Relaxed structures from a DFT study of these cases:
- tetrakis(tert-butoxo)hafnium adsorbed on a full inhibitor layer of butanethiol (bound by BuSH → C4H9* + S* + ½ H2; 2.7 per nm²) on bare W(110)
- the reaction Hf(OtBu)4 → C16H35HfO4* + H* (by C-H scission; Hf(OtBu)4 = tetrakis(tert-butoxo)hafnium) at a full inhibitor layer of butanethiol (bound by BuSH → C4H9* + S* + ½ H2; 2.7 per nm²) on bare W(110)
- the reaction [S]* + Hf(OtBu)4 → OtBu* + [S]Hf(OtBu)3* (Hf(OtBu)4 = tetrakis(tert-butoxo)hafnium) at a full inhibitor layer of butanethiol (bound by BuSH → C4H9* + S* + ½ H2; 2.7 per nm²) on bare W(110)
- the reaction Hf(OtBu)4 → Hf(OtBu)3* + OtBu* (Hf(OtBu)4 = tetrakis(tert-butoxo)hafnium) at a full inhibitor layer of butanethiol (bound by BuSH → C4H9* + S* + ½ H2; 2.7 per nm²) on bare W(110)
- tetrakis(tert-butoxo)hafnium adsorbed on a full inhibitor layer of butanethiol (bound by BuSH → C4H9* + S* + ½ H2; 2.7 per nm²), less one molecule per cell, on bare W(110)
- the reaction Hf(OtBu)4 → C16H35HfO4* + H* (by C-H scission; Hf(OtBu)4 = tetrakis(tert-butoxo)hafnium) at a full inhibitor layer of butanethiol (bound by BuSH → C4H9* + S* + ½ H2; 2.7 per nm²), less one molecule per cell, on bare W(110)
- the reaction Hf(OtBu)4 → Hf(OtBu)3* + OtBu* (Hf(OtBu)4 = tetrakis(tert-butoxo)hafnium) at a full inhibitor layer of butanethiol (bound by BuSH → C4H9* + S* + ½ H2; 2.7 per nm²), less one molecule per cell, on bare W(110)
- the reaction [S]* + Hf(OtBu)4 → OtBu* + [S]Hf(OtBu)3* (Hf(OtBu)4 = tetrakis(tert-butoxo)hafnium) at a full inhibitor layer of butanethiol (bound by BuSH → C4H9* + S* + ½ H2; 2.7 per nm²), less one molecule per cell, on bare W(110)

They can include metastable forms and reference structures, such as a clean host or a free molecule. Learned potentials proposed many of the starting structures, and made any amorphous part.

A slab (C32H72HfO4S4W84), relaxed in r2SCAN+rVV10 with the first 42 atoms held:
197
Lattice="12.9382 0 0 -5.9863 11.47 0 0 0 32.5" pbc="T T F"
W 3.862 0.273 6
W 11.586 0.819 6
W 6.373 1.365 6
W 1.159 1.912 6
W 8.883 2.458 6
W 3.669 3.004 6
W -1.545 3.55 6
W 6.179 4.096 6
W 0.965 4.643 6
W 8.69 5.189 6
W 3.476 5.735 6
W -1.738 6.281 6
W 5.986 6.827 6
W 0.772 7.374 6
W 8.497 7.92 6
W 3.283 8.466 6
W -1.931 9.012 6
W 5.793 9.558 6
W 0.579 10.104 6
W -4.635 10.651 6
W 3.09 11.197 6
W 0 0 8.235
W 7.724 0.546 8.235
W 2.51 1.092 8.235
W 10.235 1.639 8.235
W 5.021 2.185 8.235
W -0.193 2.731 8.235
W 7.531 3.277 8.235
W 2.317 3.823 8.235
W 10.042 4.37 8.235
W 4.828 4.916 8.235
W -0.386 5.462 8.235
W 7.338 6.008 8.235
W 2.124 6.554 8.235
W -3.09 7.101 8.235
W 4.635 7.647 8.235
W -0.579 8.193 8.235
W 7.145 8.739 8.235
W 1.931 9.285 8.235
W -3.283 9.832 8.235
W 4.441 10.378 8.235
W -0.772 10.924 8.235
W -1.541 3.55 10.403
W 3.88 0.265 10.463
W 11.591 0.821 10.477
W 6.372 1.366 10.467
W 1.161 1.899 10.468
W 8.879 2.452 10.474
W 3.664 2.987 10.49
W 6.183 4.107 10.496
W 0.973 4.624 10.457
W 8.698 5.199 10.461
W 3.467 5.742 10.499
W -1.745 6.284 10.489
W 5.965 6.833 10.458
W 0.772 7.37 10.486
W 8.483 7.92 10.478
W 3.272 8.477 10.476
W -1.945 9.004 10.484
W 5.791 9.568 10.48
W 0.587 10.11 10.453
W -4.629 10.665 10.505
W 3.091 11.196 10.486
W 7.789 0.534 12.635
W -0.226 2.768 12.587
W 7.553 3.263 12.634
W 10.059 4.313 12.58
W 4.739 4.861 12.642
W 2.06 6.488 12.633
W -0.594 8.255 12.643
W 7.136 8.752 12.614
W -0.764 10.922 12.617
W 0.079 0.024 12.732
W 2.633 1.072 12.666
W 10.27 1.634 12.688
W 5.08 2.196 12.729
W 2.299 3.834 12.684
W -0.412 5.458 12.677
W 7.3 6.067 12.693
W -3.13 7.084 12.715
W 4.653 7.724 12.73
W 1.896 9.223 12.704
W -3.32 9.786 12.727
W 4.468 10.422 12.651
C 9.475 0.391 14.374
C 4.4 0.896 14.422
S 1.197 2.115 14.375
S 8.562 4.766 14.376
S 5.6 6.19 14.441
S -1.408 6.864 14.41
C 2.76 7.835 14.354
C -5.051 9.916 14.403
H 8.377 0.284 14.647
H 10.702 2.242 14.629
H 5.6 2.792 14.608
H 3.347 0.742 14.739
H 2.382 6.81 14.676
H 3.832 7.802 14.683
H 7.218 9.076 14.733
H 1.48 9.665 14.696
H -2.802 9.79 14.713
H 7.279 10.819 14.716
H 3.929 10.861 14.674
H -1.095 11.378 14.685
C 10.102 1.48 15.243
C 5.009 2.017 15.245
C 2.113 8.892 15.252
C -3.797 9.886 15.276
H 9.313 2.103 15.678
H 4.217 2.635 15.678
H 2.897 9.486 15.729
H 11.731 0.228 15.84
H 6.787 0.97 15.794
H 0.48 7.635 15.837
H -3.859 7.796 15.771
H -3.699 10.851 15.783
H -1.218 4.156 16.038
C 11.059 0.956 16.308
C 6.01 1.559 16.296
H 0.175 5.195 16.322
C 1.194 8.304 16.319
C -3.79 8.752 16.3
H 7.162 3.394 16.393
H -0.248 9.911 16.439
H 11.689 1.773 16.665
C -0.45 4.419 16.77
H 7.042 8.729 16.841
H -2.822 8.754 16.81
H 5.495 0.875 16.98
H 0.177 3.541 16.953
H 1.802 7.693 16.994
C 6.621 2.72 17.063
H 4.193 7.85 17.108
C 0.451 9.381 17.094
H 3.701 10.958 17.141
H -2.756 5.926 17.197
H 3.175 1.524 17.265
C 8.017 8.868 17.313
H -1.325 6.939 17.413
C 10.316 0.317 17.474
H 5.152 5.605 17.54
H 1.139 10.121 17.515
H 1.48 1.146 17.589
H 5.846 3.306 17.558
H 7.317 2.368 17.829
H -4.924 9.842 17.809
C -1.919 6.145 17.865
H -0.118 8.949 17.919
H 9.671 1.045 17.973
C 2.496 1.064 17.984
H 2.754 0.006 18.082
H 10.225 3.514 18.105
C -1.056 4.909 18.079
H 8.116 8.098 18.081
C 4.288 8.132 18.159
H 5.026 11.391 18.216
H 5.217 8.691 18.282
H 3.453 8.783 18.429
C 5.351 5.903 18.571
H 6.349 6.345 18.612
C -1.873 3.804 18.742
H -2.31 6.498 18.823
H -1.25 2.924 18.919
O 0.012 5.266 18.946
O 3.017 6.264 18.927
C 4.286 6.888 19.041
O 2.355 3.149 19.122
H 4.746 2.045 19.209
H 5.342 5.011 19.204
C 2.607 1.773 19.33
Hf 1.786 4.924 19.609
H 10.67 4.149 19.7
H 0.564 1.367 19.9
C 4.014 1.624 19.901
H 4.261 0.574 20.073
C 1.569 1.227 20.307
H 1.722 0.161 20.491
C 4.51 7.277 20.501
H 5.483 7.754 20.634
H 3.734 7.973 20.827
H 4.089 2.158 20.851
H 4.466 6.392 21.14
H 1.634 1.759 21.258
O 1.73 5.03 21.529
H -0.353 6.655 21.602
H -0.696 4.23 22.183
H 1.09 7.51 22.181
C 0.345 6.753 22.437
C 1.031 5.416 22.703
C -0.001 4.337 23.019
H 0.495 3.379 23.183
H -0.208 7.095 23.314
H 2.799 6.292 23.574
C 2.049 5.542 23.83
H -0.572 4.59 23.915
H 2.555 4.588 23.987
H 1.565 5.838 24.763

A slab (C32H72HfO4S4W84), relaxed in r2SCAN+rVV10 with the first 42 atoms held:
197
Lattice="12.9382 0 0 -5.9863 11.47 0 0 0 32.5" pbc="T T F"
W 3.862 0.273 6
W 11.586 0.819 6
W 6.373 1.365 6
W 1.159 1.912 6
W 8.883 2.458 6
W 3.669 3.004 6
W -1.545 3.55 6
W 6.179 4.096 6
W 0.965 4.643 6
W 8.69 5.189 6
W 3.476 5.735 6
W -1.738 6.281 6
W 5.986 6.827 6
W 0.772 7.374 6
W 8.497 7.92 6
W 3.283 8.466 6
W -1.931 9.012 6
W 5.793 9.558 6
W 0.579 10.104 6
W -4.635 10.651 6
W 3.09 11.197 6
W 0 0 8.235
W 7.724 0.546 8.235
W 2.51 1.092 8.235
W 10.235 1.639 8.235
W 5.021 2.185 8.235
W -0.193 2.731 8.235
W 7.531 3.277 8.235
W 2.317 3.823 8.235
W 10.042 4.37 8.235
W 4.828 4.916 8.235
W -0.386 5.462 8.235
W 7.338 6.008 8.235
W 2.124 6.554 8.235
W -3.09 7.101 8.235
W 4.635 7.647 8.235
W -0.579 8.193 8.235
W 7.145 8.739 8.235
W 1.931 9.285 8.235
W -3.283 9.832 8.235
W 4.441 10.378 8.235
W -0.772 10.924 8.235
W -1.541 3.55 10.402
W 3.881 0.264 10.462
W 11.591 0.821 10.478
W 6.373 1.366 10.467
W 1.16 1.899 10.467
W 8.88 2.452 10.475
W 3.664 2.986 10.49
W 6.183 4.107 10.496
W 0.973 4.624 10.456
W 8.698 5.199 10.461
W 3.467 5.742 10.5
W -1.745 6.284 10.489
W 5.965 6.833 10.457
W 0.772 7.37 10.486
W 8.483 7.919 10.477
W 3.272 8.477 10.476
W -1.944 9.004 10.483
W 5.791 9.568 10.479
W 0.587 10.11 10.453
W -4.628 10.665 10.504
W 3.091 11.196 10.486
W 7.79 0.533 12.635
W -0.229 2.77 12.584
W 7.553 3.264 12.635
W 10.059 4.314 12.58
W 4.74 4.864 12.643
W 2.06 6.487 12.632
W -0.593 8.256 12.644
W 7.136 8.753 12.614
W -0.762 10.921 12.616
W 0.081 0.027 12.729
W 2.636 1.071 12.665
W 10.269 1.634 12.688
W 5.082 2.195 12.731
W 2.3 3.832 12.682
W -0.413 5.459 12.677
W 7.298 6.067 12.694
W -3.133 7.085 12.715
W 4.652 7.724 12.73
W 1.898 9.224 12.702
W -3.32 9.785 12.727
W 4.469 10.423 12.651
C 9.476 0.391 14.377
C 4.401 0.896 14.426
S 1.198 2.115 14.369
S 8.562 4.766 14.376
S 5.601 6.191 14.443
S -1.409 6.863 14.41
C 2.761 7.836 14.351
C -5.05 9.918 14.401
H 8.38 0.282 14.65
H 10.703 2.241 14.629
H 5.599 2.796 14.601
H 3.347 0.743 14.74
H 2.383 6.81 14.673
H 3.834 7.8 14.68
H 7.215 9.079 14.73
H 1.484 9.667 14.695
H -2.8 9.782 14.711
H 7.283 10.822 14.715
H 3.933 10.862 14.676
H -1.093 11.38 14.689
C 10.103 1.481 15.244
C 5.01 2.021 15.244
C 2.115 8.892 15.25
C -3.795 9.88 15.274
H 9.315 2.104 15.679
H 4.219 2.639 15.678
H 2.901 9.486 15.726
H 11.73 0.227 15.844
H 6.793 0.978 15.788
H 0.485 7.633 15.84
H -3.864 7.788 15.76
H -3.693 10.842 15.785
H -1.229 4.153 16.053
C 11.059 0.957 16.31
C 6.019 1.57 16.291
H 0.17 5.19 16.318
C 1.197 8.307 16.319
C -3.794 8.741 16.293
H 7.167 3.408 16.37
H -0.249 9.911 16.429
H 11.69 1.774 16.667
C -0.45 4.414 16.774
H -2.827 8.739 16.805
H 7.037 8.701 16.831
H 0.179 3.537 16.949
H 5.509 0.89 16.982
C 6.633 2.736 17.047
H 1.806 7.701 16.997
H 4.224 7.879 17.119
C 0.452 9.387 17.087
H 3.698 10.962 17.144
H 3.21 1.444 17.237
H -2.748 5.923 17.23
C 8.01 8.854 17.304
H -1.313 6.936 17.421
C 10.314 0.321 17.476
H 5.86 3.323 17.547
H 5.218 5.649 17.539
H 1.138 10.132 17.502
H 1.509 1.094 17.56
H 7.336 2.39 17.809
H -4.942 9.833 17.791
C -1.902 6.144 17.885
H -0.117 8.96 17.916
C 2.521 1.017 17.967
H 9.669 1.051 17.972
H 10.239 3.519 18.147
C -1.037 4.908 18.091
H 8.116 8.092 18.079
H -3.218 11.431 18.106
C 4.307 8.152 18.174
H 5.022 11.397 18.22
H 5.228 8.721 18.311
H 3.462 8.79 18.443
C 5.394 5.933 18.578
H 6.387 6.385 18.645
C -1.846 3.805 18.768
H -2.279 6.501 18.847
H -1.223 2.921 18.929
O 0.043 5.265 18.943
O 3.053 6.259 18.909
O 2.383 3.144 19.023
C 4.312 6.9 19.044
H 4.767 2.036 19.176
H 5.384 5.032 19.197
C 2.627 1.774 19.286
Hf 1.827 4.907 19.574
H 10.72 4.147 19.736
H 0.578 1.392 19.853
C 4.028 1.642 19.875
H 4.27 0.598 20.086
C 1.578 1.268 20.274
H 1.729 0.211 20.503
C 4.512 7.276 20.51
H 5.475 7.77 20.659
H 4.095 2.209 20.807
H 3.719 7.953 20.836
H 4.478 6.383 21.139
H 1.637 1.838 21.204
O 1.816 4.939 21.494
H -0.754 5.363 21.915
H -0.359 3.691 22.341
H 0.873 7.217 22.44
C -0.26 4.732 22.657
C 1.214 5.109 22.765
C 1.37 6.572 23.169
H 2.427 6.841 23.203
H 1.844 3.156 23.439
H -0.769 4.853 23.615
C 1.938 4.198 23.75
H 2.999 4.453 23.785
H 0.931 6.756 24.151
H 1.522 4.299 24.754

A slab (C16H36S4W84), relaxed in r2SCAN+rVV10 with the first 42 atoms held:
140
Lattice="12.9382 0 0 -5.9863 11.47 0 0 0 25" pbc="T T F"
W 3.862 0.273 6
W 11.586 0.819 6
W 6.373 1.365 6
W 1.159 1.912 6
W 8.883 2.458 6
W 3.669 3.004 6
W -1.545 3.55 6
W 6.179 4.096 6
W 0.965 4.643 6
W 8.69 5.189 6
W 3.476 5.735 6
W -1.738 6.281 6
W 5.986 6.827 6
W 0.772 7.374 6
W 8.497 7.92 6
W 3.283 8.466 6
W -1.931 9.012 6
W 5.793 9.558 6
W 0.579 10.104 6
W -4.635 10.651 6
W 3.09 11.197 6
W 0 0 8.235
W 7.724 0.546 8.235
W 2.51 1.092 8.235
W 10.235 1.639 8.235
W 5.021 2.185 8.235
W -0.193 2.731 8.235
W 7.531 3.277 8.235
W 2.317 3.823 8.235
W 10.042 4.37 8.235
W 4.828 4.916 8.235
W -0.386 5.462 8.235
W 7.338 6.008 8.235
W 2.124 6.554 8.235
W -3.09 7.101 8.235
W 4.635 7.647 8.235
W -0.579 8.193 8.235
W 7.145 8.739 8.235
W 1.931 9.285 8.235
W -3.283 9.832 8.235
W 4.441 10.378 8.235
W -0.772 10.924 8.235
W -1.536 3.536 10.419
W 3.869 0.267 10.462
W 11.588 0.819 10.476
W 6.366 1.364 10.471
W 1.16 1.898 10.482
W 8.882 2.457 10.477
W 3.672 2.992 10.492
W 6.19 4.122 10.491
W 0.98 4.63 10.462
W 8.707 5.192 10.473
W 3.481 5.753 10.493
W -1.734 6.273 10.488
W 5.977 6.843 10.473
W 0.771 7.364 10.479
W 8.48 7.904 10.464
W 3.262 8.476 10.453
W -1.939 9.005 10.494
W 5.787 9.555 10.485
W 0.566 10.114 10.451
W -4.64 10.645 10.499
W 3.085 11.205 10.466
W 7.78 0.536 12.641
W 5.098 2.239 12.64
W -0.216 2.734 12.627
W 2.36 3.859 12.636
W 10.049 4.323 12.611
W -0.409 5.438 12.641
W -0.583 8.228 12.648
W 1.897 9.24 12.599
W -3.288 9.792 12.621
W 4.422 10.432 12.611
W 2.554 1.03 12.684
W 10.27 1.64 12.71
W 7.526 3.245 12.663
W 4.803 4.879 12.68
W 7.345 6.084 12.688
W 2.11 6.552 12.702
W -3.125 7.122 12.702
W 4.605 7.72 12.706
W 7.135 8.796 12.736
W -0.75 10.93 12.716
W -5.94 11.42 12.703
C 9.459 0.358 14.394
C 4.387 0.901 14.357
S 1.381 2.448 14.386
S 8.493 4.672 14.392
S 5.671 6.343 14.429
S -1.428 6.79 14.403
C 2.807 7.914 14.393
H 8.361 0.215 14.639
H 10.578 2.294 14.611
H 1.648 6.005 14.636
H 2.247 8.873 14.643
C 7.369 9.962 14.647
H 3.311 0.931 14.676
H 4.772 1.929 14.671
H 3.843 8.157 14.73
H -0.348 10.514 14.697
H 3.936 10.85 14.716
H 6.99 11.025 14.748
H -3.351 9.795 14.802
C 10 1.504 15.233
C 2.27 6.77 15.238
H 6.566 9.431 15.186
C -0.92 11.335 15.256
C -4.268 9.868 15.449
H 9.165 2.101 15.611
H 3.109 6.169 15.599
H 6.726 1.156 15.665
H 8.588 7.751 15.779
H -1.672 10.762 15.802
H 11.808 0.583 15.922
H 0.552 7.812 15.993
H -4.098 10.789 16.024
C 6.066 0.484 16.227
C 10.973 1.146 16.346
H -0.931 3.044 16.348
H 1.477 10.301 16.299
H 0.201 5.357 16.44
C 1.358 7.184 16.386
C -4.231 8.662 16.378
H -2.076 8.514 16.554
H 5.507 1.117 16.925
H 10.463 0.477 17.049
H 7.835 8.714 17.04
C 0.883 10.911 16.986
C 11.49 2.39 17.055
C 0.785 5.982 17.121
H 1.946 7.808 17.069
C -2.954 8.591 17.202
H 10.669 2.959 17.498
H 1.58 5.363 17.544
H 0.229 10.232 17.54
H 1.567 11.377 17.698
H -0.745 2.133 17.848
H -2.839 9.48 17.83
H 0.126 6.293 17.933
H -2.952 7.716 17.855

A slab (C32H72HfO4S4W84), relaxed in r2SCAN+rVV10 with the first 42 atoms held:
197
Lattice="12.9382 0 0 -5.9863 11.47 0 0 0 32.5" pbc="T T F"
W 3.862 0.273 6
W 11.586 0.819 6
W 6.373 1.365 6
W 1.159 1.912 6
W 8.883 2.458 6
W 3.669 3.004 6
W -1.545 3.55 6
W 6.179 4.096 6
W 0.965 4.643 6
W 8.69 5.189 6
W 3.476 5.735 6
W -1.738 6.281 6
W 5.986 6.827 6
W 0.772 7.374 6
W 8.497 7.92 6
W 3.283 8.466 6
W -1.931 9.012 6
W 5.793 9.558 6
W 0.579 10.104 6
W -4.635 10.651 6
W 3.09 11.197 6
W 0 0 8.235
W 7.724 0.546 8.235
W 2.51 1.092 8.235
W 10.235 1.639 8.235
W 5.021 2.185 8.235
W -0.193 2.731 8.235
W 7.531 3.277 8.235
W 2.317 3.823 8.235
W 10.042 4.37 8.235
W 4.828 4.916 8.235
W -0.386 5.462 8.235
W 7.338 6.008 8.235
W 2.124 6.554 8.235
W -3.09 7.101 8.235
W 4.635 7.647 8.235
W -0.579 8.193 8.235
W 7.145 8.739 8.235
W 1.931 9.285 8.235
W -3.283 9.832 8.235
W 4.441 10.378 8.235
W -0.772 10.924 8.235
W 3.88 0.25 10.446
W -1.524 3.548 10.404
W 3.268 8.475 10.44
W 0.573 10.111 10.421
W 11.598 0.824 10.473
W 6.37 1.371 10.484
W 1.173 1.907 10.472
W 8.887 2.46 10.464
W 3.683 3.025 10.512
W 6.188 4.115 10.516
W 0.986 4.637 10.479
W 8.697 5.193 10.452
W 3.474 5.742 10.538
W -1.742 6.285 10.49
W 5.958 6.817 10.465
W 0.77 7.365 10.485
W 8.481 7.919 10.484
W -1.945 9.002 10.494
W 5.787 9.566 10.473
W -4.636 10.65 10.491
W 3.092 11.21 10.466
W 7.805 0.52 12.621
W 2.567 1.087 12.564
W -0.237 2.803 12.605
W 10.058 4.318 12.572
W -0.586 8.275 12.645
W 7.138 8.757 12.608
W 1.91 9.268 12.573
W 4.487 10.442 12.629
W 0.042 0.022 12.734
W 10.259 1.658 12.679
W 5.1 2.126 12.679
W 7.571 3.285 12.67
W 2.344 3.811 12.728
W -0.416 5.458 12.668
W 7.312 6.08 12.674
W 2.095 6.602 12.687
W -3.122 7.072 12.721
W 4.614 7.713 12.712
W -3.316 9.825 12.737
W -0.764 10.936 12.669
W 4.719 4.87 12.885
H 5.926 3.468 13.736
S 1.078 1.774 14.342
C 9.486 0.383 14.386
S 8.602 4.834 14.376
S -1.371 6.869 14.419
C 2.779 8.043 14.354
C -5.066 9.882 14.422
S 5.744 6.484 14.459
H 10.543 2.359 14.567
H 2.3 9.066 14.554
H 8.417 0.191 14.655
C 5.053 0.53 14.663
H 4.86 1.643 14.721
H 3.342 3.072 14.74
H 3.826 8.246 14.692
H -2.818 9.747 14.747
H 7.27 10.787 14.727
H 4.025 10.901 14.705
H 1.47 6.313 14.794
H 7.206 9.053 14.767
C 3.611 4.128 14.873
H 4.088 0.161 15.024
H 2.657 4.641 15.057
C 10 1.561 15.203
C 2.157 7.045 15.317
C -3.813 9.854 15.301
H 0.555 10.7 15.531
H 6.948 0.938 15.619
H 9.145 2.135 15.575
C 6.121 0.224 15.725
H -3.908 7.757 15.735
H 5.909 2.743 15.837
H 2.95 6.449 15.765
H -3.709 10.816 15.816
H 11.824 0.689 15.898
H 6.311 4.451 15.956
H 0.548 8.324 15.96
H -0.939 3.174 16.249
C 10.988 1.259 16.316
C 4.227 4.066 16.319
C -3.845 8.695 16.298
C 5.692 3.66 16.374
C 1.328 7.704 16.415
H 3.357 2.087 16.678
H 5.728 8.382 16.678
H -1.711 8.692 16.686
H 4.287 9.409 16.673
H 0.035 6.016 16.84
H 8.166 8.778 16.873
H 5.886 10.135 16.914
H 10.491 0.614 17.048
C 11.5 2.53 16.979
O 4.139 5.321 16.984
H 1.998 8.375 16.966
C 3.349 3.088 17.116
H 2.317 3.449 17.13
C 5.268 9.263 17.134
C 5.631 0.256 17.171
C -2.653 8.671 17.241
H -1.223 11.067 17.268
H 5.287 1.258 17.429
H 10.676 3.101 17.417
H 5.979 3.524 17.419
C 0.718 6.688 17.368
H 8.198 4.611 17.637
H -0.721 2.305 17.772
H 1.496 6.076 17.833
H -2.654 7.763 17.847
H -2.67 9.528 17.919
H 1.041 10.261 17.948
H 7.61 0.455 18.034
C 0.736 11.293 18.141
H 3.701 3.015 18.151
H 0.155 7.181 18.163
H 8.427 6.247 18.26
C 8.476 5.187 18.521
C 5.113 9.052 18.637
H 9.508 4.946 18.783
Hf 4.487 5.904 18.815
O 4.412 7.834 18.83
H 3.314 10.233 18.803
H 7.052 8.122 18.869
H 7.175 2.835 19.106
H 7.052 9.87 19.176
H 4.8 11.133 19.165
H 0.409 11.356 19.181
O 6.23 5.309 19.328
C 6.482 8.947 19.304
C 4.296 10.17 19.273
H 0.635 4.513 19.404
C 7.536 4.89 19.687
H 1.582 3.062 19.764
C 7.499 3.394 19.985
O 3.142 5.176 19.975
C 1.112 3.943 20.203
H 8.488 3.032 20.275
H 4.156 9.969 20.337
H 6.364 8.755 20.373
H 1.074 6.649 20.667
H 7.981 6.738 20.716
H 6.801 3.191 20.801
H 0.34 3.614 20.902
C 2.157 4.8 20.916
C 7.956 5.669 20.93
H 8.949 5.359 21.264
C 1.522 6.068 21.476
H 3.314 3.111 21.6
H 7.245 5.493 21.739
C 2.842 4.001 22.02
H 2.28 6.685 21.963
H 0.745 5.829 22.205
H 3.614 4.608 22.497
H 2.126 3.687 22.782

A slab (C32H72HfO4S4W84), relaxed in r2SCAN+rVV10 with the first 42 atoms held:
197
Lattice="12.9382 0 0 -5.9863 11.47 0 0 0 32.5" pbc="T T F"
W 3.862 0.273 6
W 11.586 0.819 6
W 6.373 1.365 6
W 1.159 1.912 6
W 8.883 2.458 6
W 3.669 3.004 6
W -1.545 3.55 6
W 6.179 4.096 6
W 0.965 4.643 6
W 8.69 5.189 6
W 3.476 5.735 6
W -1.738 6.281 6
W 5.986 6.827 6
W 0.772 7.374 6
W 8.497 7.92 6
W 3.283 8.466 6
W -1.931 9.012 6
W 5.793 9.558 6
W 0.579 10.104 6
W -4.635 10.651 6
W 3.09 11.197 6
W 0 0 8.235
W 7.724 0.546 8.235
W 2.51 1.092 8.235
W 10.235 1.639 8.235
W 5.021 2.185 8.235
W -0.193 2.731 8.235
W 7.531 3.277 8.235
W 2.317 3.823 8.235
W 10.042 4.37 8.235
W 4.828 4.916 8.235
W -0.386 5.462 8.235
W 7.338 6.008 8.235
W 2.124 6.554 8.235
W -3.09 7.101 8.235
W 4.635 7.647 8.235
W -0.579 8.193 8.235
W 7.145 8.739 8.235
W 1.931 9.285 8.235
W -3.283 9.832 8.235
W 4.441 10.378 8.235
W -0.772 10.924 8.235
W -1.528 3.55 10.412
W 3.255 8.48 10.424
W 0.572 10.104 10.435
W 3.878 0.254 10.451
W 11.596 0.819 10.478
W 6.37 1.364 10.479
W 1.177 1.916 10.481
W 8.895 2.454 10.466
W 3.69 3.03 10.519
W 6.195 4.104 10.497
W 0.987 4.631 10.474
W 8.7 5.187 10.45
W 3.472 5.717 10.519
W -1.742 6.281 10.478
W 5.959 6.82 10.463
W 0.766 7.361 10.485
W 8.472 7.927 10.486
W -1.948 9.01 10.49
W 5.799 9.57 10.478
W -4.64 10.652 10.501
W 3.09 11.201 10.471
W 7.788 0.501 12.624
W 2.571 1.113 12.568
W -0.248 2.798 12.602
W 10.055 4.324 12.605
W 4.603 7.717 12.583
W -0.613 8.27 12.642
W 1.905 9.232 12.617
W 4.456 10.407 12.632
W 0.041 0.013 12.735
W 10.256 1.645 12.683
W 5.094 2.149 12.687
W 7.565 3.254 12.668
W -0.397 5.455 12.662
W 7.396 6.003 12.655
W 2.08 6.623 12.676
W -3.106 7.103 12.686
W 7.124 8.703 12.658
W -0.769 10.948 12.679
W 2.343 3.838 12.796
W 4.745 4.923 12.842
W -3.343 9.822 12.76
H 5.903 3.514 13.71
S 1.134 1.885 14.335
C 9.463 0.348 14.37
S 8.524 4.677 14.418
S -1.426 6.805 14.395
S 5.96 6.911 14.375
C -5.03 9.945 14.45
H 8.387 0.164 14.642
H 10.545 2.304 14.6
C 2.368 7.954 14.589
H 2.219 9.094 14.599
C 5.021 0.589 14.65
H 4.851 1.714 14.69
H -2.762 9.871 14.697
H -5.623 10.866 14.728
H 3.982 10.851 14.686
H 2.485 4.428 14.793
C 3.581 4.748 14.799
H 7.257 9.14 14.849
H 3.421 7.913 14.912
H 4.036 0.265 14.996
H 3.448 5.818 14.956
C 9.992 1.5 15.215
C -3.75 9.944 15.285
H 6.923 0.908 15.636
H 9.146 2.073 15.608
H 0.477 7.799 15.616
H 5.823 3.014 15.657
H -3.801 7.85 15.733
H 0.375 10.71 15.668
C 6.031 0.281 15.769
C 1.513 7.499 15.777
H -3.646 10.912 15.789
H 11.801 0.57 15.872
H 6.177 4.719 15.912
H 1.509 6.406 15.86
H 3.243 2.257 16.131
C 4.096 4.26 16.206
C 10.974 1.135 16.315
H -0.926 3.038 16.339
C 5.568 3.883 16.255
C -3.687 8.79 16.284
H -1.524 8.865 16.466
C 3.212 3.149 16.759
H 2.177 3.495 16.82
H 4.773 9.297 16.808
H -4.551 8.873 16.948
H 10.468 0.462 17.015
C 11.501 2.368 17.036
H 1.974 9.194 17.003
O 3.963 5.377 17.096
C 2.028 8.099 17.076
H 6.26 8.392 17.106
C -2.407 8.776 17.105
C 5.492 0.494 17.184
H 3.086 7.856 17.183
H 4.504 0.03 17.265
H 5.84 3.675 17.291
H 6.243 10.158 17.298
H 5.339 1.558 17.359
H 8.173 5.22 17.369
C 5.663 9.243 17.441
H 10.682 2.93 17.494
H -2.316 7.841 17.661
H -0.729 2.098 17.822
H 3.542 2.876 17.765
H -2.387 9.597 17.826
H 7.43 0.322 18.147
H 0.201 7.849 18.226
H 0.489 10.308 18.184
H 7.622 2.959 18.289
C 1.266 7.613 18.299
C 0.429 11.396 18.253
C 8.474 5.531 18.371
H 1.356 6.527 18.395
H 9.539 5.317 18.492
H 8.329 6.611 18.455
H 3.373 10.051 18.735
Hf 4.552 5.863 18.894
C 5.284 9.056 18.909
O 4.695 7.78 19.059
O 6.279 5.106 19.215
H 1.654 8.062 19.217
H 6.068 0.177 19.258
C 7.837 3.293 19.307
H 4.689 11.112 19.277
C 7.648 4.804 19.429
C 4.269 10.106 19.355
H 8.866 3.013 19.547
H 0.836 4.404 19.541
H 7.256 8.365 19.461
H 1.867 2.969 19.654
H 7.006 10.101 19.728
C 6.533 9.117 19.785
H 7.167 2.772 19.993
C 1.364 3.746 20.234
O 3.292 5.147 20.152
H 3.982 9.93 20.393
C 8.02 5.276 20.831
H 6.271 8.917 20.826
H 0.631 3.271 20.889
H 7.843 6.349 20.924
C 2.383 4.542 21.046
H 9.072 5.077 21.043
H 1.146 6.307 21.166
H 3.691 2.859 21.383
H 7.41 4.759 21.575
C 1.691 5.645 21.841
C 3.172 3.619 21.97
H 2.431 6.236 22.383
H 3.915 4.192 22.527
H 0.986 5.224 22.561
H 2.512 3.118 22.682
